Relaxed structures: Fd-3m MgAl2O4(110) on Imma NiFe2O4(100) [spinel (110)]

1 cell of MgAl2O4(110) on 1 of NiFe2O4(100), with [1-10] along [010]; the film is strained by +2.9% and +2.2% in the plane and −1.2% along its normal. The learned potential PET-MAD placed the film on the substrate, for up to three pairs of terminations. DFT then relaxed up to 6 Å on each side of the interface, with the rest of the substrate held and the rest of the film rigid, and the same atoms of each slab alone.

The interface (28 Al, 32 Fe, 14 Mg, 16 Ni and 120 O atoms), relaxed in r2SCAN+rVV10:
210
Lattice="5.8651 0 0 0 8.24 0 0 0 57.6" pbc="T T F"
O 1.465 0.147 7.104
O 1.466 3.674 7.202
Fe 1.467 1.888 7.349
Ni 0.124 4.22 8.616
Ni 2.807 4.217 8.618
Fe 1.465 7.283 8.591
O 0.019 2.108 8.698
O 2.912 2.106 8.697
O 2.942 6.171 8.695
O 5.851 6.173 8.696
Fe 4.398 1.181 9.044
O 4.397 4.178 9.924
Fe 4.396 6.181 9.93
O 1.465 3.995 10.096
O 1.466 0.167 10.165
Fe 1.463 2.086 10.204
O 4.398 8.116 10.225
Fe 4.398 3.228 11.549
O 0.056 2.063 11.594
O 2.875 2.063 11.593
Fe 1.466 5.121 11.586
O 3.042 6.158 11.584
O 5.754 6.158 11.585
Ni 0.018 8.196 11.605
Ni 2.915 8.197 11.605
O 1.466 0.069 12.992
O 4.399 8.171 12.992
Fe 1.466 2.06 13.05
O 1.466 4.051 13.108
O 4.399 4.189 13.108
Fe 4.399 6.18 13.05
Fe 4.399 1.01 14.516
O 0.079 2.079 14.516
O 2.854 2.079 14.516
Ni 0 4.12 14.516
Ni 2.933 4.12 14.516
O 3.011 6.16 14.516
O 5.787 6.16 14.516
Fe 1.466 7.23 14.516
O 1.466 4.051 15.924
O 4.399 4.189 15.924
O 1.466 0.069 16.04
Fe 1.466 2.06 15.982
Fe 4.399 6.18 15.982
O 4.399 8.171 16.04
Ni 0 0 17.448
Ni 2.933 0 17.448
O 0.079 2.041 17.448
O 2.854 2.041 17.448
Fe 4.399 3.11 17.448
Fe 1.466 5.13 17.448
O 3.011 6.2 17.448
O 5.787 6.2 17.448
O 1.466 0.069 18.856
Fe 1.466 2.06 18.914
Fe 4.399 6.18 18.914
O 4.399 8.171 18.856
O 1.466 4.051 18.972
O 4.399 4.189 18.972
Fe 4.399 1.01 20.38
O 0.079 2.079 20.38
O 2.854 2.079 20.38
Ni 0 4.12 20.38
Ni 2.933 4.12 20.38
O 3.011 6.16 20.38
O 5.787 6.16 20.38
Fe 1.466 7.23 20.38
Fe 1.466 2.06 21.846
O 1.466 4.051 21.788
O 4.399 4.189 21.788
Fe 4.399 6.18 21.846
O 1.466 0.069 21.904
O 4.399 8.171 21.904
Ni 0 0 23.312
Ni 2.933 0 23.312
O 0.079 2.041 23.312
O 2.854 2.041 23.312
Fe 4.399 3.11 23.312
Fe 1.466 5.13 23.312
O 3.011 6.2 23.312
O 5.787 6.2 23.312
O 1.466 0.069 24.721
O 4.399 8.171 24.721
Fe 1.466 2.06 24.778
O 1.466 4.051 24.836
O 4.399 4.189 24.836
Fe 4.399 6.18 24.778
Fe 4.399 1.009 26.241
Ni 2.936 4.118 26.242
Ni 5.862 4.118 26.242
O 3.013 6.16 26.244
O 5.785 6.16 26.244
Fe 1.466 7.23 26.241
O 0.08 2.079 26.253
O 2.854 2.079 26.253
O 1.467 4.049 27.634
O 1.467 0.075 27.749
Fe 1.467 2.047 27.726
O 4.399 4.185 27.661
Fe 4.399 6.195 27.705
O 4.399 8.173 27.759
Ni 0.013 0.013 29.175
Ni 2.921 0.013 29.175
O 0.133 2.091 29.238
O 2.802 2.091 29.237
Fe 4.4 3.098 29.175
Fe 1.467 5.102 29.151
O 3 6.166 29.172
O 5.799 6.166 29.172
O 1.467 0.219 30.54
O 4.4 8.136 30.525
Fe 4.4 6.234 30.618
Al 1.468 2.052 30.653
O 1.468 4.037 30.772
O 4.4 4.119 30.786
Mg 4.4 1.087 32.038
Mg 1.468 7.2 32.01
O 0.173 2.208 32.061
O 2.762 2.209 32.061
Al 0.005 4.107 32.092
Al 2.93 4.107 32.092
O 3.057 6.003 32.116
O 5.744 6.003 32.116
O 1.468 3.985 33.33
O 4.401 4.218 33.323
Al 1.468 2.044 33.467
Al 4.401 6.175 33.476
O 1.468 0.109 33.605
O 4.401 8.119 33.597
O 0.166 1.924 34.872
O 2.77 1.924 34.872
Mg 4.4 3.042 34.883
Mg 1.468 5.187 34.871
O 3.102 6.304 34.882
O 5.699 6.303 34.881
Al 0.002 8.233 34.87
Al 2.934 8.233 34.87
O 1.468 0.116 36.14
O 4.402 8.117 36.138
Al 1.467 2.056 36.282
Al 4.4 6.176 36.282
O 1.469 3.997 36.426
O 4.401 4.235 36.424
Mg 4.399 1.059 37.691
O 0.163 2.186 37.692
O 2.772 2.187 37.691
Al 0.002 4.116 37.691
Al 2.935 4.117 37.691
O 3.097 6.048 37.69
O 5.705 6.045 37.691
Mg 1.469 7.173 37.691
O 1.469 3.997 38.955
O 4.401 4.236 38.958
Al 1.468 2.056 39.099
Al 4.4 6.176 39.1
O 1.468 0.115 39.242
O 4.402 8.117 39.243
O 0.165 1.928 40.507
O 2.772 1.925 40.508
Mg 4.401 3.053 40.508
Mg 1.466 5.179 40.508
O 3.095 6.306 40.509
O 5.704 6.307 40.508
Al 0.002 8.238 40.508
Al 2.934 8.236 40.508
O 1.468 0.116 41.775
O 4.402 8.117 41.773
Al 1.467 2.056 41.917
Al 4.4 6.176 41.917
O 1.469 3.997 42.061
O 4.401 4.235 42.059
Mg 4.399 1.059 43.325
O 0.163 2.186 43.326
O 2.772 2.187 43.325
Al 0.002 4.116 43.325
Al 2.935 4.117 43.325
O 3.097 6.048 43.324
O 5.705 6.045 43.325
Mg 1.469 7.173 43.326
O 1.469 3.997 44.59
O 4.401 4.236 44.592
Al 1.468 2.056 44.734
Al 4.4 6.176 44.734
O 1.468 0.115 44.876
O 4.402 8.117 44.878
O 0.148 1.917 46.112
O 2.788 1.918 46.111
Mg 1.467 5.267 46.09
O 3.117 6.312 46.129
O 5.683 6.312 46.132
Al 0.004 8.203 46.143
Al 2.933 8.203 46.143
Mg 4.402 3.079 46.16
O 1.468 0.132 47.43
Al 1.467 2.025 47.428
O 4.401 8.12 47.445
O 1.466 3.949 47.523
Al 4.402 6.225 47.702
O 4.403 4.191 47.838
Al 0.152 4.226 48.79
Al 2.787 4.225 48.785
Mg 4.396 1.134 48.877
O 0.098 2.262 48.874
O 2.84 2.269 48.863
O 2.982 5.997 48.864
O 5.82 5.999 48.868
Mg 1.472 7.235 49.207
Al 1.474 2.086 50.058
O 1.47 3.91 50.127
O 1.492 0.464 50.516

The strained slab of Fd-3m MgAl2O4(110) alone (28 Al, 14 Mg and 56 O atoms), relaxed in r2SCAN+rVV10:
98
Lattice="5.8651 0 0 0 8.24 0 0 0 33.6" pbc="T T F"
O 1.481 0.471 6.79
Al 1.471 2.093 7.242
O 1.47 3.913 7.176
Mg 1.471 7.234 8.083
Mg 4.399 1.14 8.427
O 0.104 2.263 8.441
O 2.833 2.266 8.445
O 2.986 6.002 8.442
O 5.818 6.003 8.441
Al 0.153 4.234 8.512
Al 2.784 4.234 8.514
O 4.402 4.189 9.466
Al 4.402 6.226 9.604
O 1.467 3.953 9.781
O 1.468 0.129 9.877
Al 1.468 2.026 9.869
O 4.401 8.127 9.86
Mg 4.4 3.078 11.145
O 0.15 1.918 11.192
O 2.786 1.917 11.193
Mg 1.468 5.268 11.217
O 3.119 6.312 11.174
O 5.682 6.312 11.173
Al 0.005 8.205 11.163
Al 2.931 8.205 11.163
O 1.468 0.117 12.432
O 4.402 8.118 12.43
Al 1.467 2.057 12.574
Al 4.4 6.177 12.574
O 1.469 3.998 12.717
O 4.4 4.236 12.716
Mg 4.399 1.06 13.982
O 0.163 2.186 13.983
O 2.771 2.188 13.982
Al 0.002 4.116 13.982
Al 2.935 4.118 13.982
O 3.097 6.049 13.981
O 5.705 6.046 13.982
Mg 1.469 7.174 13.983
O 1.469 3.998 15.247
O 4.401 4.237 15.249
Al 1.468 2.057 15.391
Al 4.4 6.177 15.391
O 1.468 0.116 15.533
O 4.402 8.117 15.535
O 0.165 1.929 16.799
O 2.772 1.926 16.799
Mg 4.401 3.054 16.8
Mg 1.466 5.18 16.799
O 3.095 6.306 16.8
O 5.704 6.308 16.8
Al 0.002 8.238 16.8
Al 2.934 8.236 16.799
O 1.468 0.117 18.066
O 4.402 8.118 18.064
Al 1.467 2.057 18.208
Al 4.4 6.177 18.208
O 1.469 3.998 18.352
O 4.4 4.236 18.35
Mg 4.399 1.06 19.616
O 0.163 2.186 19.618
O 2.771 2.188 19.617
Al 0.002 4.116 19.617
Al 2.935 4.118 19.617
O 3.097 6.049 19.616
O 5.705 6.046 19.617
Mg 1.469 7.174 19.617
O 1.469 3.998 20.881
O 4.401 4.237 20.884
Al 1.468 2.057 21.025
Al 4.4 6.177 21.025
O 1.468 0.116 21.168
O 4.402 8.117 21.169
O 0.148 1.917 22.403
O 2.788 1.919 22.402
Mg 1.467 5.268 22.381
O 3.116 6.312 22.421
O 5.683 6.313 22.423
Al 0.004 8.203 22.435
Al 2.933 8.203 22.435
Mg 4.402 3.08 22.451
O 1.468 0.133 23.721
Al 1.467 2.026 23.719
O 4.4 8.121 23.736
O 1.466 3.949 23.814
Al 4.402 6.225 23.994
O 4.403 4.192 24.13
Al 0.151 4.227 25.082
Al 2.787 4.226 25.076
Mg 4.396 1.135 25.168
O 0.098 2.263 25.166
O 2.84 2.27 25.155
O 2.982 5.998 25.155
O 5.82 6 25.16
Mg 1.472 7.236 25.498
Al 1.474 2.087 26.35
O 1.47 3.91 26.418
O 1.492 0.465 26.808
